Relaxed point defects in ScHf3N (Pmn21)

Each is one defect in a periodic cell, named by the atoms that it adds and removes. Nearby atoms may have rearranged, and its site needn't be the most stable one. Unless it was free, the lattice is the bulk crystal's, which may come from another functional.

Ca in place of one Sc atom (CaHf36N12Sc11), relaxed in r2SCAN:
60
Lattice="6.445 5.637 -5.1388 -6.445 5.637 -5.1388 0 0 15.4163" pbc="T T T"
Hf 0 10.292 -7.666
N 0 8.495 -6.403
Hf -3.174 6.597 -5.138
Sc 0 6.625 -5.149
Hf 3.174 6.597 -5.138
Hf -1.617 9.293 -5.091
Hf 1.617 9.293 -5.091
N -3.23 8.402 -3.842
N 3.23 8.402 -3.842
Sc -3.24 4.665 -2.585
Hf 0 4.714 -2.6
Sc 3.24 4.665 -2.585
Hf 0 10.324 -2.572
Hf -1.597 7.628 -2.527
Hf 1.597 7.628 -2.527
N 0 2.942 -1.311
N 0 8.519 -1.272
Ca 0 0.894 0.019
Hf -1.623 3.678 0.043
Hf 1.623 3.678 0.043
Hf -3.218 6.593 -0.005
Sc 0 6.623 -0.007
Hf 3.218 6.593 -0.005
Hf -1.623 9.289 0.045
Hf 1.623 9.289 0.045
N -3.226 8.393 1.3
N 3.226 8.393 1.3
Hf 0 10.288 2.518
Sc -3.225 4.661 2.562
Hf 0 4.68 2.563
Sc 3.225 4.661 2.562
Hf -1.606 7.612 2.613
Hf 1.606 7.612 2.613
Hf -1.62 2.005 2.65
Hf 1.62 2.005 2.65
N 0 2.889 3.878
N 0 8.511 3.868
Sc 0 0.978 5.12
Hf -3.227 6.586 5.138
Sc 0 6.609 5.133
Hf 3.227 6.586 5.138
Hf -1.619 3.657 5.194
Hf 1.619 3.657 5.194
Hf -1.634 9.246 5.18
Hf 1.634 9.246 5.18
N -3.226 8.396 6.443
N 3.226 8.396 6.443
Sc -3.23 4.656 7.703
Hf 0 4.678 7.714
Sc 3.23 4.656 7.703
Hf -1.601 1.979 7.757
Hf 1.601 1.979 7.757
Hf -1.606 7.615 7.756
Hf 1.606 7.615 7.756
N 0 2.873 9.009
Sc 0 0.981 10.283
Hf -1.618 3.651 10.324
Hf 1.618 3.651 10.324
Hf -1.602 2.004 12.887
Hf 1.602 2.004 12.887

Ca in place of one Hf atom (CaHf35N12Sc12), relaxed in r2SCAN:
60
Lattice="6.445 5.637 -5.1388 -6.445 5.637 -5.1388 0 0 15.4163" pbc="T T T"
Hf 0.004 10.314 -7.711
N 0.004 8.505 -6.407
Hf -3.209 6.589 -5.136
Sc 0.004 6.611 -5.139
Hf 3.216 6.589 -5.136
Hf -1.606 9.282 -5.087
Hf 1.614 9.282 -5.087
N -3.243 8.41 -3.83
N 3.251 8.41 -3.83
Sc -3.217 4.663 -2.573
Sc 3.225 4.663 -2.573
Hf 0.004 10.311 -2.569
Hf 0.004 4.674 -2.543
Hf -1.611 7.63 -2.525
Hf 1.618 7.63 -2.525
N 0.004 2.837 -1.282
N 0.004 8.524 -1.274
Sc 0.004 6.642 -0.06
Sc 0.004 0.981 0.006
Hf -1.645 3.614 -0.02
Hf 1.652 3.614 -0.02
Hf -3.191 6.586 0.011
Hf 3.2 6.587 0.01
Hf -1.616 9.297 0.045
Hf 1.625 9.297 0.045
N -3.225 8.409 1.297
N 3.234 8.409 1.297
Hf -1.586 1.944 2.629
Hf 1.594 1.944 2.629
Sc -3.27 4.675 2.558
Sc 3.278 4.676 2.557
Ca 0.004 4.794 2.57
Hf -1.632 7.693 2.629
Hf 1.641 7.692 2.628
Hf 0.004 10.324 2.559
N 0.005 2.799 3.928
N 0.004 8.515 3.876
Hf -3.209 6.599 5.138
Hf 3.217 6.599 5.138
Sc 0.004 0.927 5.168
Hf -1.608 3.624 5.194
Hf 1.617 3.624 5.194
Sc 0.004 6.661 5.202
Hf -1.617 9.309 5.188
Hf 1.625 9.309 5.188
N -3.221 8.408 6.436
N 3.23 8.409 6.437
Sc -3.206 4.674 7.698
Hf 0.004 4.679 7.687
Sc 3.215 4.674 7.698
Hf -1.596 1.988 7.757
Hf 1.605 1.989 7.757
Hf -1.607 7.628 7.759
Hf 1.615 7.628 7.759
N 0.004 2.881 9.011
Sc 0.004 0.981 10.263
Hf -1.616 3.657 10.322
Hf 1.624 3.657 10.321
Hf -1.602 1.972 12.882
Hf 1.61 1.972 12.882

Ca in place of one N atom (CaHf36N11Sc12), relaxed in r2SCAN:
60
Lattice="6.445 5.637 -5.1388 -6.445 5.637 -5.1388 0 0 15.4163" pbc="T T T"
Hf 0 10.342 -7.655
N 0 8.455 -6.444
Hf -3.209 6.584 -5.175
Sc 0 6.58 -5.173
Hf 3.209 6.584 -5.175
Hf -1.591 9.24 -5.118
Hf 1.591 9.24 -5.118
N -3.168 8.435 -3.87
N 3.168 8.435 -3.87
Sc -3.19 4.65 -2.581
Sc 3.19 4.65 -2.581
Hf 0 4.674 -2.607
Hf -1.586 7.578 -2.525
Hf 1.586 7.578 -2.525
Hf 0 10.268 -2.463
N 0 2.878 -1.281
N 0 8.466 -1.253
Sc 0 0.985 -0.001
Hf -1.625 3.674 0.03
Hf 1.625 3.674 0.03
Hf -3.267 6.638 -0.019
Sc 0 6.597 -0.044
Hf 3.267 6.638 -0.019
Hf -1.564 9.324 0.069
Hf 1.564 9.324 0.069
N -3.155 8.418 1.318
N 3.155 8.418 1.318
Hf -1.807 1.795 2.434
Hf 1.807 1.795 2.434
Hf 0 4.867 2.403
Sc -3.245 4.654 2.54
Sc 3.245 4.654 2.54
Hf -1.583 7.619 2.625
Hf 1.583 7.619 2.625
Hf 0 10.337 2.614
N 0 8.513 3.896
Ca 0 2.629 4.257
Hf -3.308 6.628 5.117
Sc 0 6.574 5.066
Hf 3.308 6.628 5.117
Hf -1.606 9.305 5.204
Hf 1.606 9.305 5.204
Hf -1.926 3.98 5.283
Hf 1.926 3.98 5.283
Sc 0 0.529 5.454
N -3.216 8.409 6.431
N 3.216 8.409 6.431
Hf 0 4.7 7.642
Hf -1.613 2.036 7.705
Hf 1.613 2.036 7.705
Hf -1.588 7.582 7.723
Hf 1.588 7.582 7.723
Sc -3.288 4.688 7.765
Sc 3.288 4.688 7.765
N 0 2.912 8.972
Sc 0 1.013 10.253
Hf -1.61 3.669 10.312
Hf 1.61 3.669 10.312
Hf -1.6 2 12.884
Hf 1.6 2 12.884
